Relaxed surfaces of HfTe2 (P-3m1)

Miller indices refer to the conventional cell with roughly a = 4.0 Å, c = 7.0 Å. A slab's termination, or an adsorbate's site, needn't be the most stable one. Unless it was free, the lattice is the bulk crystal's, which may come from another functional.

A (0001) slab (2 Hf and 4 Te atoms), relaxed in RPBE:
6
Lattice="3.9242 0 0 -1.9621 3.3985 0 0 0 25.239" pbc="T T F"
Te 1.962 1.133 6.064
Hf 0 0 7.882
Te 0 2.266 9.699
Te 1.962 1.133 15.54
Hf 0 0 17.357
Te 0 2.266 19.175

A (0001) slab with C added as an adsorbate (1 C, 6 Hf and 12 Te atoms), relaxed in RPBE with the first 12 atoms held:
19
Lattice="0 6.797 0 -5.8863 3.3985 0 0 0 25.239" pbc="T T F"
Te -1.962 1.133 4.814
Te -3.924 4.531 4.814
Te 0 4.531 4.814
Hf 0 0 6.632
Hf -1.962 3.398 6.632
Hf -3.924 6.797 6.632
Te -3.924 2.266 8.449
Te 0 2.266 8.449
Te -1.962 5.664 8.449
Te -1.962 1.133 14.29
Te -3.924 4.531 14.29
Te 0 4.531 14.29
Hf -3.947 6.642 16.198
Hf -0.146 6.855 16.198
Hf -1.704 3.547 16.301
C -5.517 8.143 16.448
Te -3.898 2.281 17.858
Te -0.073 2.099 18.192
Te -2.143 5.684 18.192

A (0001) slab with C added as an adsorbate (1 C, 6 Hf and 12 Te atoms), relaxed in RPBE with the first 12 atoms held:
19
Lattice="0 6.797 0 -5.8863 3.3985 0 0 0 25.239" pbc="T T F"
Te -1.962 1.133 4.814
Te -3.924 4.531 4.814
Te 0 4.531 4.814
Hf 0 0 6.632
Hf -1.962 3.398 6.632
Hf -3.924 6.797 6.632
Te -3.924 2.266 8.449
Te 0 2.266 8.449
Te -1.962 5.664 8.449
Te -1.962 1.133 14.29
Te -3.924 4.531 14.29
Te 0 4.531 14.29
Hf -1.885 3.444 16.246
Hf 0 6.709 16.245
Hf -4.001 6.842 16.246
C 0 4.533 16.469
Te 0 2.066 18.171
Te -3.75 2.366 18.17
Te -2.136 5.765 18.17

A (0001) slab with O added as an adsorbate (6 Hf, 1 O and 12 Te atoms), relaxed in RPBE with the first 12 atoms held:
19
Lattice="0 6.797 0 -5.8863 3.3985 0 0 0 25.239" pbc="T T F"
Te -1.962 1.133 4.814
Te -3.924 4.531 4.814
Te 0 4.531 4.814
Hf 0 0 6.632
Hf -1.962 3.398 6.632
Hf -3.924 6.797 6.632
Te -3.924 2.266 8.449
Te 0 2.266 8.449
Te -1.962 5.664 8.449
Te -1.962 1.133 14.29
Te -3.924 4.531 14.29
Te 0 4.531 14.29
Hf -0.067 6.758 16.066
Hf -1.991 3.662 16.237
Hf -3.71 6.64 16.237
O -1.741 5.792 16.501
Te -0.319 2.141 18.039
Te -4.192 8.849 18.039
Te -3.171 4.966 18.665

A (0001) slab with O added as an adsorbate (6 Hf, 1 O and 12 Te atoms), relaxed in RPBE with the first 12 atoms held:
19
Lattice="0 6.797 0 -5.8863 3.3985 0 0 0 25.239" pbc="T T F"
Te -1.962 1.133 4.814
Te -3.924 4.531 4.814
Te 0 4.531 4.814
Hf 0 0 6.632
Hf -1.962 3.398 6.632
Hf -3.924 6.797 6.632
Te -3.924 2.266 8.449
Te 0 2.266 8.449
Te -1.962 5.664 8.449
Te -1.962 1.133 14.29
Te -3.924 4.531 14.29
Te 0 4.531 14.29
Hf -1.986 3.417 16.017
Hf -3.952 6.808 16.017
Hf -0.047 0.027 16.3
Te -3.75 2.165 17.933
Te -2.289 5.45 18.005
Te -5.864 6.054 18.005
O -0.615 0.355 18.112

A (0001) slab with O added as an adsorbate (6 Hf, 1 O and 12 Te atoms), relaxed in RPBE with the first 12 atoms held:
19
Lattice="0 6.797 0 -5.8863 3.3985 0 0 0 25.239" pbc="T T F"
Te -1.962 1.133 4.814
Te -3.924 4.531 4.814
Te 0 4.531 4.814
Hf 0 0 6.632
Hf -1.962 3.398 6.632
Hf -3.924 6.797 6.632
Te -3.924 2.266 8.449
Te 0 2.266 8.449
Te -1.962 5.664 8.449
Te -1.962 1.133 14.29
Te -3.924 4.531 14.29
Te 0 4.531 14.29
Hf -1.962 3.398 16.015
Hf -3.924 6.797 16.015
Hf 0 0 16.347
Te -3.569 2.061 17.992
Te 0 2.676 17.992
Te -2.317 5.459 17.992
O 0 0 18.232

A (0001) slab (6 Hf and 12 Te atoms), relaxed in RPBE with the first 12 atoms held:
18
Lattice="0 6.797 0 -5.8863 3.3985 0 0 0 25.239" pbc="T T F"
Te -1.962 1.133 4.814
Te -3.924 4.531 4.814
Te 0 4.531 4.814
Hf 0 0 6.632
Hf -1.962 3.398 6.632
Hf -3.924 6.797 6.632
Te -3.924 2.266 8.449
Te 0 2.266 8.449
Te -1.962 5.664 8.449
Te -1.962 1.133 14.29
Te -3.924 4.531 14.29
Te 0 4.531 14.29
Hf -5.885 3.399 16.107
Hf -1.96 3.399 16.107
Hf -3.922 6.798 16.107
Te -3.921 2.268 17.923
Te -5.882 5.666 17.923
Te -1.96 5.665 17.923

A (0001) slab with H added as an adsorbate (1 H, 6 Hf and 12 Te atoms), relaxed in r2SCAN with the first 9 atoms held:
19
Lattice="0 6.797 0 -5.8863 3.3985 0 0 0 25.1764" pbc="T T F"
Te -1.962 1.133 6.038
Te -3.924 4.531 6.038
Te 0 4.531 6.038
Hf 0 0 7.811
Hf -1.962 3.398 7.811
Hf -3.924 6.797 7.811
Te -3.924 2.266 9.581
Te 0 2.266 9.581
Te -1.962 5.664 9.581
Te -1.957 1.136 13.113
Te -3.902 4.559 13.079
Te -5.851 7.935 13.079
Hf -5.853 3.394 14.834
Hf -1.949 3.43 14.834
Hf -3.918 6.801 14.885
Te 0 2.266 16.651
Te -3.905 2.4 16.69
Te -1.837 5.613 16.69
H -3.306 7.154 16.682
